Relaxed point defects in SiC (P3m1)

Each is one defect in a periodic cell, named by the atoms that it adds and removes. Nearby atoms may have rearranged, and its site needn't be the most stable one. Unless it was free, the lattice is the bulk crystal's, which may come from another functional.

One interstitial Co atom (C90CoSi90, charge +1, atomic moments summing to 1.7 μB), relaxed in r2SCAN:
181
Lattice="9.2341 0 0 4.6171 7.997 0 0 0 25.182" pbc="T T T"
Si 0.005 0.004 0.015
Si 3.082 0.004 0.015
Si 6.161 0.004 0.015
Si 1.544 2.669 0.014
Si 4.622 2.67 0.014
Si 7.7 2.67 0.016
Si 3.083 5.335 0.014
Si 6.161 5.336 0.016
Si 9.239 5.336 0.016
C 0.007 0.006 1.897
C 3.084 0.006 1.897
C 6.162 0.005 1.897
C 1.546 2.671 1.896
C 4.623 2.671 1.896
C 7.702 2.671 1.897
C 3.084 5.337 1.896
C 6.163 5.337 1.897
C 9.241 5.338 1.897
Si 3.087 1.785 2.526
Si 6.165 1.785 2.526
Si 9.243 1.785 2.526
Si 4.626 4.45 2.525
Si 7.704 4.451 2.526
Si 10.782 4.45 2.525
Si 6.165 7.116 2.526
Si 9.243 7.117 2.527
Si 12.321 7.116 2.525
C 3.088 1.787 4.417
C 6.166 1.786 4.417
C 9.244 1.787 4.417
C 4.627 4.452 4.416
C 7.705 4.452 4.417
C 10.783 4.452 4.417
C 6.167 7.118 4.418
C 9.244 7.118 4.418
C 12.322 7.118 4.416
Si 0.007 0.007 5.035
Si 3.085 0.007 5.036
Si 6.163 0.007 5.036
Si 1.546 2.673 5.035
Si 4.624 2.673 5.035
Si 7.702 2.672 5.035
Si 3.085 5.338 5.035
Si 6.163 5.338 5.035
Si 9.242 5.338 5.036
C 0.006 0.007 6.923
C 3.084 0.007 6.925
C 6.162 0.007 6.924
C 1.545 2.673 6.924
C 4.623 2.672 6.924
C 7.701 2.672 6.923
C 3.084 5.338 6.924
C 6.162 5.338 6.923
C 9.24 5.338 6.924
Si 1.542 0.893 7.547
Si 4.621 0.893 7.547
Si 7.699 0.893 7.546
Si 3.082 3.559 7.547
Si 6.16 3.559 7.545
Si 9.237 3.559 7.546
Si 4.621 6.225 7.546
Si 7.699 6.224 7.546
Si 10.777 6.224 7.547
C 1.54 0.892 9.445
C 4.619 0.892 9.446
C 7.696 0.893 9.444
C 3.08 3.558 9.445
C 6.158 3.557 9.442
C 9.234 3.557 9.443
C 4.619 6.223 9.444
C 7.696 6.223 9.444
C 10.774 6.223 9.446
Si 0.002 0.005 10.056
Si 3.082 0.005 10.054
Si 6.162 0.006 10.058
Si 4.623 2.673 10.055
Si 7.699 2.672 10.058
Si 10.775 2.673 10.054
Si 3.082 5.338 10.059
Si 6.161 5.335 10.056
Si 9.238 5.335 10.056
C 4.626 2.675 11.95
C 10.773 2.675 11.949
C 6.162 5.334 11.949
C 9.237 5.335 11.949
C 3.083 0.005 11.955
C 6.163 0.006 11.953
C 9.236 0.006 11.95
C 7.699 2.673 11.954
C 3.082 5.339 11.955
Si 3.085 1.796 12.545
Si 6.166 1.784 12.572
Si 9.236 1.783 12.57
Si 4.624 4.456 12.57
Si 7.702 4.45 12.579
Si 10.779 4.456 12.57
Si 6.155 7.11 12.559
Si 9.249 7.11 12.56
Si 12.32 7.117 12.58
C 3.076 1.793 14.419
C 6.175 1.78 14.478
C 9.229 1.779 14.476
C 7.704 4.45 14.486
C 4.627 4.467 14.474
C 10.78 4.468 14.476
C 6.147 7.099 14.464
C 9.263 7.1 14.465
C 12.322 7.117 14.485
Si 7.703 7.932 14.981
Si 0.004 0.004 15.106
Si 6.167 0.005 15.108
Si 4.685 2.712 15.069
Si 7.702 2.673 15.114
Si 10.722 2.706 15.053
Si 3.085 5.341 15.108
Si 6.167 5.335 15.114
Si 9.237 5.333 15.113
Co 3.095 1.652 16.448
C 4.687 2.724 17.026
C 7.704 2.671 17.009
C 10.722 2.711 17.022
C 6.166 5.341 17.007
C 9.241 5.338 17.006
C 12.318 5.35 17.001
C 7.705 7.91 17.034
C 10.803 7.99 17.003
C 13.833 7.987 17.001
Si 7.7 0.898 17.646
Si 9.224 3.575 17.649
Si 4.624 6.218 17.643
Si 10.776 6.219 17.645
Si 1.42 0.882 17.723
Si 4.746 0.888 17.719
Si 3.089 3.629 17.689
Si 6.184 3.577 17.656
Si 7.705 6.183 17.662
C 7.697 0.892 19.53
C 3.081 3.557 19.543
C 6.163 3.558 19.536
C 9.234 3.558 19.533
C 4.619 6.219 19.527
C 7.698 6.217 19.539
C 10.776 6.22 19.528
C 1.53 0.887 19.563
C 4.629 0.888 19.56
Si 3.077 1.776 20.174
Si 6.168 1.784 20.187
Si 9.222 1.785 20.187
Si 4.624 4.444 20.177
Si 7.696 4.441 20.182
Si 10.768 4.444 20.176
Si 6.154 7.097 20.18
Si 9.236 7.097 20.179
Si 12.313 7.107 20.169
C 3.076 1.774 22.057
C 6.156 1.776 22.066
C 9.228 1.777 22.065
C 4.616 4.44 22.06
C 7.693 4.44 22.064
C 10.77 4.44 22.059
C 6.153 7.103 22.061
C 9.233 7.104 22.06
C 12.31 7.106 22.055
Si 1.538 0.887 22.688
Si 4.618 0.888 22.69
Si 7.695 0.887 22.693
Si 3.078 3.554 22.688
Si 6.157 3.555 22.694
Si 9.234 3.556 22.693
Si 4.616 6.22 22.69
Si 7.696 6.219 22.692
Si 10.775 6.219 22.69
C 1.541 0.89 24.567
C 4.619 0.89 24.569
C 7.697 0.889 24.571
C 3.08 3.555 24.568
C 6.159 3.556 24.571
C 9.237 3.556 24.571
C 4.619 6.221 24.569
C 7.698 6.221 24.57
C 10.776 6.221 24.569

One interstitial Co atom (C90CoSi90, charge -1), relaxed in r2SCAN:
181
Lattice="9.2341 0 0 4.6171 7.997 0 0 0 25.182" pbc="T T T"
Si 6.159 0.004 0.004
Si 4.614 2.664 -0.002
Si 3.083 5.332 0.004
Si 6.16 5.338 -0.002
Si 9.235 5.332 0.004
Co 1.546 0.892 1.22
C 6.162 0.001 1.892
C 4.63 2.674 1.885
C 7.69 2.677 1.885
C 10.77 2.766 1.932
C 6.162 5.322 1.885
C 9.245 5.338 1.894
C 12.315 5.338 1.893
C 7.778 7.944 1.935
C 13.779 7.954 1.94
Si 3.116 1.801 2.543
Si 6.164 1.778 2.511
Si 9.209 1.803 2.543
Si 4.621 4.452 2.511
Si 7.708 4.452 2.511
Si 10.783 4.46 2.522
Si 6.165 7.075 2.544
Si 9.252 7.111 2.522
Si 12.314 7.111 2.521
C 3.091 1.787 4.434
C 6.166 1.783 4.417
C 9.241 1.787 4.433
C 4.626 4.451 4.417
C 7.707 4.452 4.417
C 10.784 4.461 4.427
C 6.167 7.113 4.433
C 9.254 7.112 4.427
C 12.313 7.111 4.426
Si 0.001 0.002 5.027
Si 3.091 0.002 5.029
Si 6.163 0.002 5.04
Si 1.546 2.678 5.03
Si 4.626 2.672 5.038
Si 7.7 2.672 5.037
Si 3.082 5.339 5.039
Si 6.163 5.335 5.038
Si 9.245 5.339 5.038
C 0.006 0.004 6.928
C 3.086 0.004 6.93
C 6.162 0.007 6.935
C 1.545 2.672 6.929
C 4.626 2.672 6.933
C 7.7 2.671 6.932
C 3.087 5.335 6.935
C 6.162 5.334 6.932
C 9.24 5.335 6.934
Si 1.543 0.891 7.549
Si 4.62 0.891 7.555
Si 7.701 0.891 7.554
Si 3.081 3.556 7.554
Si 6.161 3.557 7.557
Si 9.238 3.556 7.554
Si 4.621 6.224 7.554
Si 7.699 6.223 7.554
Si 10.778 6.223 7.554
C 1.542 0.89 9.451
C 4.62 0.891 9.454
C 7.698 0.891 9.453
C 3.081 3.555 9.453
C 6.159 3.556 9.455
C 9.237 3.556 9.453
C 4.62 6.222 9.453
C 7.698 6.221 9.453
C 10.776 6.222 9.453
Si 0.006 0.005 10.069
Si 3.083 0.004 10.07
Si 6.162 0.005 10.07
Si 1.545 2.669 10.07
Si 4.623 2.67 10.072
Si 7.701 2.67 10.071
Si 3.084 5.335 10.07
Si 6.161 5.336 10.072
Si 9.24 5.335 10.071
C 0.007 0.005 11.959
C 3.084 0.005 11.96
C 6.162 0.005 11.96
C 1.545 2.67 11.96
C 4.623 2.671 11.961
C 7.702 2.671 11.961
C 3.084 5.336 11.96
C 6.163 5.336 11.961
C 9.24 5.336 11.96
Si 3.087 1.784 12.589
Si 6.165 1.784 12.589
Si 9.243 1.784 12.589
Si 7.704 4.45 12.59
Si 10.782 4.45 12.588
Si 4.626 4.45 12.589
Si 6.165 7.115 12.589
Si 9.243 7.115 12.589
Si 12.321 7.116 12.588
C 3.088 1.786 14.481
C 6.167 1.786 14.482
C 9.245 1.786 14.481
C 4.628 4.451 14.482
C 7.706 4.451 14.483
C 10.784 4.451 14.481
C 6.167 7.117 14.482
C 9.245 7.117 14.481
C 12.323 7.117 14.481
Si 0.008 0.006 15.106
Si 3.086 0.006 15.106
Si 6.164 0.005 15.106
Si 1.547 2.672 15.106
Si 4.625 2.672 15.106
Si 7.703 2.671 15.107
Si 3.086 5.338 15.106
Si 6.164 5.338 15.107
Si 9.243 5.338 15.106
C 0.006 0.004 16.99
C 3.084 0.004 16.99
C 6.162 0.003 16.989
C 1.545 2.671 16.99
C 4.623 2.67 16.991
C 7.701 2.67 16.991
C 3.083 5.336 16.989
C 6.162 5.336 16.991
C 9.241 5.336 16.99
Si 1.542 0.891 17.619
Si 4.621 0.889 17.619
Si 7.697 0.889 17.619
Si 3.081 3.557 17.619
Si 6.159 3.556 17.62
Si 9.237 3.557 17.619
Si 4.618 6.221 17.619
Si 7.699 6.221 17.62
Si 10.776 6.222 17.622
C 1.539 0.888 19.499
C 4.62 0.887 19.499
C 7.694 0.887 19.498
C 3.079 3.556 19.499
C 6.156 3.553 19.5
C 9.235 3.556 19.499
C 4.616 6.219 19.498
C 7.698 6.218 19.499
C 10.774 6.219 19.505
Si 3.08 1.777 20.133
Si 6.155 1.775 20.139
Si 9.228 1.777 20.132
Si 4.616 4.44 20.139
Si 7.692 4.439 20.138
Si 10.771 4.44 20.142
Si 6.154 7.102 20.132
Si 9.232 7.106 20.142
Si 12.311 7.106 20.141
C 3.081 1.777 22.009
C 6.151 1.774 22.024
C 9.223 1.776 22.009
C 4.614 4.437 22.024
C 7.689 4.437 22.023
C 10.769 4.437 22.032
C 6.152 7.096 22.009
C 9.23 7.104 22.032
C 12.308 7.104 22.032
Si 1.538 0.886 22.63
Si 4.614 0.891 22.658
Si 7.694 0.891 22.657
Si 3.08 3.549 22.658
Si 9.228 3.549 22.657
Si 6.155 3.552 22.665
Si 4.62 6.215 22.657
Si 7.689 6.215 22.657
Si 10.772 6.218 22.668
C 1.54 0.89 24.416
C 4.629 0.893 24.541
C 7.685 0.894 24.541
C 3.089 3.562 24.54
C 6.156 3.553 24.55
C 9.223 3.564 24.539
C 4.617 6.206 24.541
C 7.699 6.205 24.539
C 10.773 6.219 24.555
Si 10.775 2.704 25.142
Si 7.729 7.979 25.142
Si 13.825 7.982 25.14
Si 7.703 2.666 25.179

One interstitial Co atom (C90CoSi90, atomic moments summing to 0.9 μB), relaxed in r2SCAN:
181
Lattice="9.2341 0 0 4.6171 7.997 0 0 0 25.182" pbc="T T T"
Si 0.005 0.004 0.008
Si 3.083 0.005 0.008
Si 6.161 0.004 0.009
Si 1.545 2.669 0.008
Si 4.621 2.669 0.008
Si 7.7 2.669 0.01
Si 3.083 5.335 0.009
Si 6.161 5.336 0.009
Si 9.24 5.336 0.01
C 0.006 0.005 1.894
C 3.084 0.005 1.893
C 6.162 0.005 1.894
C 1.545 2.671 1.894
C 4.623 2.671 1.894
C 7.701 2.67 1.895
C 3.084 5.336 1.894
C 6.162 5.336 1.895
C 9.24 5.336 1.895
Si 3.086 1.784 2.523
Si 6.164 1.784 2.524
Si 9.242 1.784 2.524
Si 4.625 4.449 2.524
Si 7.703 4.45 2.524
Si 10.781 4.449 2.524
Si 6.164 7.115 2.523
Si 9.242 7.116 2.524
Si 12.32 7.115 2.524
C 3.087 1.785 4.415
C 6.165 1.785 4.416
C 9.243 1.785 4.415
C 4.626 4.45 4.416
C 7.704 4.45 4.416
C 10.782 4.45 4.416
C 6.165 7.116 4.415
C 9.243 7.116 4.415
C 12.321 7.116 4.416
Si 0.006 0.005 5.038
Si 3.084 0.005 5.037
Si 6.162 0.005 5.039
Si 1.545 2.67 5.038
Si 4.622 2.67 5.038
Si 7.701 2.67 5.039
Si 3.084 5.336 5.039
Si 6.162 5.336 5.038
Si 9.24 5.336 5.038
C 0.004 0.003 6.924
C 3.082 0.003 6.923
C 6.16 0.003 6.924
C 1.543 2.669 6.923
C 4.621 2.669 6.924
C 7.699 2.669 6.924
C 3.082 5.335 6.924
C 6.16 5.334 6.923
C 9.239 5.335 6.923
Si 1.541 0.89 7.553
Si 4.618 0.89 7.554
Si 7.697 0.89 7.554
Si 3.08 3.555 7.554
Si 6.158 3.555 7.553
Si 9.235 3.556 7.552
Si 4.619 6.221 7.554
Si 7.697 6.221 7.552
Si 10.775 6.221 7.554
C 1.538 0.888 9.445
C 4.617 0.888 9.446
C 7.694 0.889 9.446
C 3.077 3.554 9.446
C 6.156 3.554 9.444
C 9.232 3.554 9.443
C 4.617 6.219 9.446
C 7.694 6.218 9.443
C 10.773 6.219 9.447
Si 0.001 0.002 10.067
Si 3.08 -0.001 10.064
Si 6.159 0.002 10.069
Si 4.621 2.668 10.068
Si 7.697 2.669 10.069
Si 10.773 2.668 10.065
Si 3.081 5.334 10.069
Si 6.159 5.332 10.068
Si 9.235 5.332 10.067
C 10.771 2.671 11.949
C 7.697 7.994 11.948
C 0 0.002 11.953
C 6.162 0.003 11.955
C 4.622 2.67 11.953
C 7.697 2.67 11.956
C 3.082 5.336 11.955
C 6.16 5.331 11.955
C 9.236 5.333 11.953
Si 3.081 1.78 12.566
Si 6.163 1.781 12.585
Si 9.235 1.78 12.58
Si 7.701 4.448 12.591
Si 4.622 4.45 12.585
Si 10.779 4.452 12.579
Si 6.156 7.111 12.578
Si 9.245 7.112 12.578
Si 12.318 7.114 12.592
C 3.075 1.777 14.412
C 6.174 1.781 14.481
C 9.228 1.779 14.474
C 4.627 4.462 14.481
C 7.705 4.451 14.493
C 10.782 4.47 14.472
C 6.15 7.105 14.47
C 9.26 7.106 14.47
C 12.321 7.116 14.492
Si 0.007 0.006 15.112
Si 6.161 0.007 15.114
Si 4.666 2.697 15.082
Si 7.702 2.672 15.12
Si 10.731 2.704 15.061
Si 3.085 5.335 15.114
Si 6.164 5.338 15.12
Si 9.242 5.339 15.117
Si 7.703 7.942 15.053
Co 3.091 1.777 16.486
C 6.174 0.002 17.008
C 4.726 2.732 17.034
C 7.712 2.676 17.014
C 10.693 2.72 16.994
C 3.086 5.347 17.008
C 6.172 5.346 17.013
C 9.245 5.341 17.01
C 7.696 7.903 16.981
C 13.842 7.994 17.008
Si 7.702 0.9 17.635
Si 9.233 3.577 17.644
Si 4.628 6.222 17.635
Si 7.71 6.211 17.642
Si 10.777 6.224 17.635
Si 1.483 0.867 17.698
Si 4.695 0.897 17.693
Si 3.11 3.616 17.689
Si 6.19 3.579 17.653
C 7.699 0.894 19.527
C 3.082 3.564 19.549
C 6.169 3.563 19.542
C 9.234 3.563 19.536
C 4.623 6.222 19.526
C 7.701 6.217 19.535
C 10.778 6.223 19.525
C 1.536 0.888 19.556
C 4.627 0.888 19.551
Si 3.079 1.778 20.155
Si 6.166 1.785 20.169
Si 9.229 1.786 20.169
Si 4.627 4.447 20.168
Si 7.699 4.445 20.177
Si 10.769 4.447 20.167
Si 6.161 7.1 20.167
Si 9.235 7.102 20.166
Si 12.315 7.11 20.156
C 3.077 1.776 22.05
C 6.157 1.777 22.06
C 9.231 1.778 22.059
C 4.618 4.442 22.059
C 7.695 4.442 22.066
C 10.771 4.443 22.058
C 6.155 7.104 22.058
C 9.233 7.105 22.058
C 12.311 7.107 22.052
Si 1.541 0.89 22.677
Si 4.618 0.89 22.677
Si 7.697 0.889 22.681
Si 3.079 3.554 22.678
Si 6.159 3.556 22.684
Si 9.236 3.556 22.684
Si 4.618 6.221 22.68
Si 7.697 6.221 22.684
Si 10.775 6.221 22.68
C 1.541 0.89 24.564
C 4.62 0.891 24.564
C 7.698 0.89 24.567
C 3.081 3.556 24.564
C 6.159 3.556 24.569
C 9.237 3.556 24.569
C 4.619 6.222 24.566
C 7.698 6.222 24.569
C 10.776 6.222 24.566

One interstitial Co atom (C90CoSi90, charge +2, atomic moments summing to 1 μB), loosely relaxed in r2SCAN:
181
Lattice="9.2341 0 0 4.6171 7.997 0 0 0 25.182" pbc="T T T"
Si 1.539 2.665 -0.002
Si 4.617 2.665 -0.001
Si 7.695 2.665 -0.002
Si 6.156 5.33 -0.002
Si 9.234 5.33 -0.002
Si 4.617 7.996 -0.002
Si 7.695 7.996 -0.002
C 0.003 0.002 1.886
C 3.081 0.002 1.886
C 6.159 0.002 1.886
C 1.541 2.668 1.886
C 4.619 2.668 1.887
C 7.698 2.668 1.887
C 3.081 5.334 1.886
C 6.159 5.333 1.887
C 9.236 5.333 1.887
Si 3.082 1.781 2.508
Si 6.161 1.781 2.509
Si 9.239 1.781 2.508
Si 4.622 4.448 2.509
Si 7.7 4.447 2.509
Si 10.779 4.448 2.509
Si 6.161 7.113 2.508
Si 9.24 7.113 2.509
Si 12.317 7.113 2.508
C 3.085 1.784 4.407
C 6.164 1.785 4.409
C 9.243 1.785 4.408
C 4.625 4.45 4.41
C 7.704 4.451 4.411
C 10.782 4.452 4.41
C 6.165 7.117 4.408
C 9.243 7.117 4.41
C 12.321 7.117 4.41
Si 0.006 0.006 5.016
Si 3.084 0.006 5.016
Si 6.163 0.006 5.019
Si 1.545 2.672 5.016
Si 4.621 2.67 5.015
Si 7.702 2.669 5.016
Si 3.085 5.338 5.019
Si 6.161 5.339 5.016
Si 9.24 5.338 5.018
C 0.009 0.009 6.92
C 3.086 0.007 6.919
C 6.165 0.006 6.923
C 1.547 2.675 6.918
C 4.622 2.671 6.916
C 7.704 2.671 6.916
C 3.086 5.341 6.922
C 6.163 5.341 6.917
C 9.243 5.34 6.92
Si 1.546 0.896 7.525
Si 4.623 0.891 7.53
Si 7.703 0.891 7.532
Si 3.082 3.563 7.529
Si 6.16 3.558 7.51
Si 9.24 3.562 7.527
Si 4.621 6.23 7.531
Si 7.702 6.226 7.529
Si 10.778 6.225 7.537
C 1.551 0.902 9.44
C 4.626 0.891 9.447
C 3.085 3.566 9.443
C 6.159 3.557 9.405
C 9.236 3.563 9.442
C 7.699 6.224 9.445
C 10.778 6.225 9.448
C 7.706 0.892 9.455
C 4.625 6.231 9.455
Si 0.028 0.02 10.045
Si 3.083 0.009 10.036
Si 4.634 2.679 10.01
Si 7.69 2.682 10.012
Si 10.78 2.68 10.032
Si 6.164 5.322 10.013
Si 6.167 0.001 10.057
Si 9.243 5.342 10.054
Si 12.318 5.346 10.057
C 4.669 2.697 11.911
C 7.642 2.704 11.911
C 6.162 5.263 11.911
C 0.038 0.025 12.004
C 3.081 0.004 11.97
C 6.17 0.007 11.961
C 10.775 2.69 11.955
C 3.092 5.346 11.961
C 9.236 5.339 11.959
Si 3.204 1.864 12.502
Si 9.112 1.896 12.524
Si 6.186 6.933 12.536
Si 6.16 1.777 12.583
Si 4.617 4.446 12.585
Si 7.709 4.45 12.59
Si 10.782 4.474 12.603
Si 9.257 7.108 12.61
Si 12.316 7.113 12.624
Co 1.528 0.873 13.35
C 3.043 1.755 14.465
C 6.149 1.772 14.474
C 9.229 1.784 14.485
C 4.61 4.432 14.476
C 7.697 4.438 14.48
C 10.774 4.456 14.491
C 6.162 7.075 14.495
C 9.246 7.101 14.494
C 12.308 7.104 14.501
Si 4.62 2.664 15.124
Si 7.672 2.671 15.134
Si 3.076 5.328 15.137
Si 6.152 5.296 15.139
Si 9.232 5.327 15.136
Si 10.772 7.992 15.138
Si 10.757 2.721 15.17
Si 7.731 7.947 15.169
Si 13.815 7.965 15.167
C 4.601 2.651 16.992
C 7.69 2.656 17
C 10.766 2.662 17.02
C 3.075 5.324 17.007
C 6.149 5.32 17.005
C 9.228 5.324 17.007
C 4.615 7.99 17.018
C 7.69 7.986 17.02
C 10.769 7.992 17.008
Si 6.145 3.542 17.645
Si 10.766 6.211 17.649
Si 1.533 0.88 17.656
Si 4.613 0.876 17.653
Si 7.685 0.879 17.654
Si 3.07 3.55 17.654
Si 9.221 3.55 17.656
Si 4.609 6.206 17.655
Si 7.688 6.202 17.656
C 1.532 0.88 19.523
C 4.61 0.88 19.522
C 7.688 0.88 19.522
C 3.072 3.545 19.522
C 6.146 3.542 19.516
C 9.224 3.545 19.523
C 4.611 6.21 19.523
C 7.686 6.209 19.524
C 10.766 6.211 19.52
Si 3.069 1.766 20.165
Si 6.146 1.765 20.165
Si 9.224 1.766 20.165
Si 4.607 4.432 20.165
Si 7.683 4.431 20.163
Si 10.763 4.433 20.163
Si 6.146 7.098 20.165
Si 9.225 7.097 20.163
Si 12.303 7.097 20.163
C 3.069 1.767 22.047
C 6.147 1.767 22.046
C 9.225 1.767 22.046
C 4.608 4.432 22.047
C 7.684 4.432 22.046
C 10.764 4.433 22.045
C 6.147 7.099 22.047
C 9.225 7.098 22.045
C 12.303 7.098 22.045
Si 1.533 0.882 22.676
Si 4.61 0.881 22.675
Si 7.689 0.881 22.675
Si 3.071 3.547 22.675
Si 6.15 3.546 22.675
Si 9.228 3.547 22.674
Si 4.611 6.213 22.675
Si 7.689 6.213 22.674
Si 10.767 6.213 22.674
C 1.536 0.885 24.557
C 4.614 0.885 24.557
C 7.692 0.885 24.556
C 3.075 3.55 24.557
C 6.153 3.55 24.557
C 9.231 3.551 24.556
C 4.614 6.216 24.557
C 7.692 6.216 24.556
C 10.77 6.216 24.556
Si 3.078 5.33 25.179
Si 10.773 7.996 25.179

One interstitial P atom (C90PSi90, charge -3), loosely relaxed in r2SCAN:
181
Lattice="9.2341 0 0 4.6171 7.997 0 0 0 25.182" pbc="T T T"
Si 6.159 0.019 -0.001
Si 9.239 0.018 0
Si 7.702 2.674 0.008
Si 6.162 5.344 0
C 3.082 0.013 1.884
C 6.159 0.015 1.889
C 9.239 0.015 1.89
C 4.621 2.678 1.888
C 7.7 2.676 1.895
C 10.778 2.679 1.888
C 6.161 5.344 1.89
C 9.238 5.344 1.888
C 12.316 5.345 1.888
Si 3.086 1.795 2.506
Si 6.16 1.794 2.509
Si 9.241 1.795 2.507
Si 4.622 4.46 2.504
Si 7.701 4.459 2.506
Si 10.781 4.461 2.506
Si 6.162 7.127 2.503
Si 9.241 7.127 2.506
Si 12.316 7.127 2.504
C 3.085 1.804 4.403
C 6.162 1.806 4.405
C 9.242 1.805 4.405
C 4.623 4.471 4.402
C 7.702 4.471 4.404
C 10.78 4.47 4.404
C 6.163 7.137 4.402
C 9.241 7.136 4.403
C 12.319 7.137 4.403
Si 3.082 0.02 5.021
Si 6.159 0.02 5.021
Si 9.238 0.02 5.02
Si 4.62 2.685 5.021
Si 7.699 2.686 5.021
Si 10.778 2.685 5.021
Si 6.159 5.351 5.019
Si 9.239 5.352 5.02
Si 12.316 5.351 5.02
C 1.538 2.655 6.908
C 4.614 2.656 6.909
C 7.693 2.657 6.908
C 3.076 5.321 6.908
C 6.153 5.322 6.906
C 9.233 5.322 6.907
C 4.615 7.987 6.908
C 7.693 7.985 6.909
C 10.771 7.987 6.909
Si 1.535 0.871 7.538
Si 4.612 0.872 7.537
Si 7.69 0.873 7.534
Si 3.073 3.538 7.538
Si 6.15 3.539 7.534
Si 9.231 3.539 7.535
Si 4.613 6.202 7.536
Si 7.69 6.2 7.537
Si 10.769 6.202 7.537
C 1.53 0.844 9.427
C 4.607 0.844 9.426
C 7.684 0.847 9.422
C 3.068 3.511 9.428
C 6.143 3.512 9.421
C 9.227 3.512 9.421
C 4.607 6.174 9.425
C 7.686 6.17 9.424
C 10.765 6.173 9.426
Si 7.687 2.631 10.042
Si 7.688 7.948 10.049
Si 4.608 7.953 10.05
Si 1.531 2.624 10.056
Si 4.609 2.625 10.056
Si 3.071 5.289 10.061
Si 6.148 5.288 10.057
Si 9.229 5.287 10.057
Si 10.767 7.952 10.05
C 1.53 2.618 11.934
C 4.613 2.617 11.934
C 7.689 2.633 11.906
C 3.073 5.284 11.94
C 6.149 5.284 11.938
C 9.234 5.283 11.939
C 4.607 7.947 11.919
C 7.69 7.937 11.92
C 10.772 7.945 11.922
Si 3.073 1.712 12.556
Si 6.172 1.726 12.55
Si 9.21 1.725 12.553
Si 4.612 4.397 12.588
Si 7.694 4.4 12.58
Si 10.775 4.396 12.59
Si 6.146 7.064 12.571
Si 9.238 7.063 12.575
Si 12.311 7.061 12.584
C 3.07 1.694 14.424
C 6.193 1.718 14.401
C 9.191 1.718 14.404
C 4.619 4.391 14.477
C 7.701 4.408 14.467
C 10.778 4.391 14.481
C 12.314 7.049 14.465
C 6.144 7.062 14.45
C 9.248 7.06 14.458
Si 1.493 2.588 15.039
Si 4.644 2.582 15.027
Si 7.685 2.625 15.109
Si 6.156 5.29 15.108
Si 9.245 5.286 15.113
Si 7.691 7.921 15.079
Si 4.604 7.957 15.102
Si 10.782 7.958 15.104
Si 3.079 5.27 15.15
C 4.892 2.462 16.806
C 10.434 2.484 16.835
C 7.684 7.883 16.939
C 7.651 2.68 17.006
C 6.169 5.329 16.976
C 9.257 5.3 17.002
C 12.311 5.526 17.002
C 10.769 7.975 16.993
C 13.837 7.975 16.988
P 2.953 2.572 17.114
Si 1.526 0.825 17.601
Si 4.589 0.84 17.589
Si 7.681 0.89 17.61
Si 9.178 3.531 17.618
Si 7.699 6.166 17.599
Si 10.757 6.241 17.633
Si 4.653 6.257 17.631
Si 6.075 3.579 17.651
Si 3.563 4.17 18.123
C 1.543 0.922 19.501
C 4.608 0.924 19.498
C 7.691 0.905 19.512
C 9.252 3.571 19.519
C 7.697 6.23 19.509
C 10.762 6.253 19.534
C 6.18 3.564 19.562
C 4.635 6.28 19.553
C 3.077 3.697 19.824
Si 3.073 1.842 20.111
Si 6.154 1.793 20.142
Si 9.234 1.792 20.133
Si 6.168 7.149 20.15
Si 9.221 7.145 20.142
Si 7.707 4.447 20.154
Si 4.682 4.505 20.243
Si 10.735 4.499 20.224
Si 12.313 7.137 20.157
C 3.072 1.798 22.042
C 9.229 1.792 22.043
C 9.223 7.133 22.044
C 6.149 1.788 22.051
C 4.65 4.478 22.122
C 7.696 4.459 22.056
C 10.736 4.478 22.106
C 6.16 7.132 22.051
C 12.306 7.119 22.06
Si 1.546 0.915 22.666
Si 4.604 0.913 22.666
Si 7.692 0.905 22.67
Si 3.076 3.582 22.666
Si 6.169 3.568 22.692
Si 9.224 3.57 22.692
Si 4.627 6.25 22.692
Si 7.697 6.239 22.672
Si 10.759 6.248 22.689
C 1.54 0.901 24.558
C 4.617 0.902 24.559
C 7.696 0.898 24.561
C 3.078 3.568 24.563
C 6.166 3.559 24.575
C 9.231 3.559 24.574
C 4.621 6.239 24.574
C 7.698 6.23 24.56
C 10.771 6.239 24.572
Si 3.078 0.014 25.172
Si 4.62 2.681 25.179
Si 10.775 2.677 25.177
Si 9.234 5.342 25.178
Si 12.316 5.348 25.179
